Relaxed structures: Pb3PSb

The P and Sb atoms of Pb3PSb were arranged in different patterns on the sites that they share. All patterns used one cell of 15 atoms with 6 of these sites, and the atoms and the lattice relaxed.

Pb3PSb (P2), Pmm2 order, relaxed in PBEsol (VASP):
{"group": "P2", "cell": {"a": 4.417, "b": 6.805, "c": 5.599, "beta": 90.82}, "sites": [["P", "1b", 0, 0.3615, 0.5], ["Pb", "1a", 0, 0.1955, 0], ["Pb", "1d", 0.5, 0.1033, 0.5], ["Pb", "1d", 0.5, 0.6176, 0.5], ["Sb", "1c", 0.5, 0.866, 0]]}
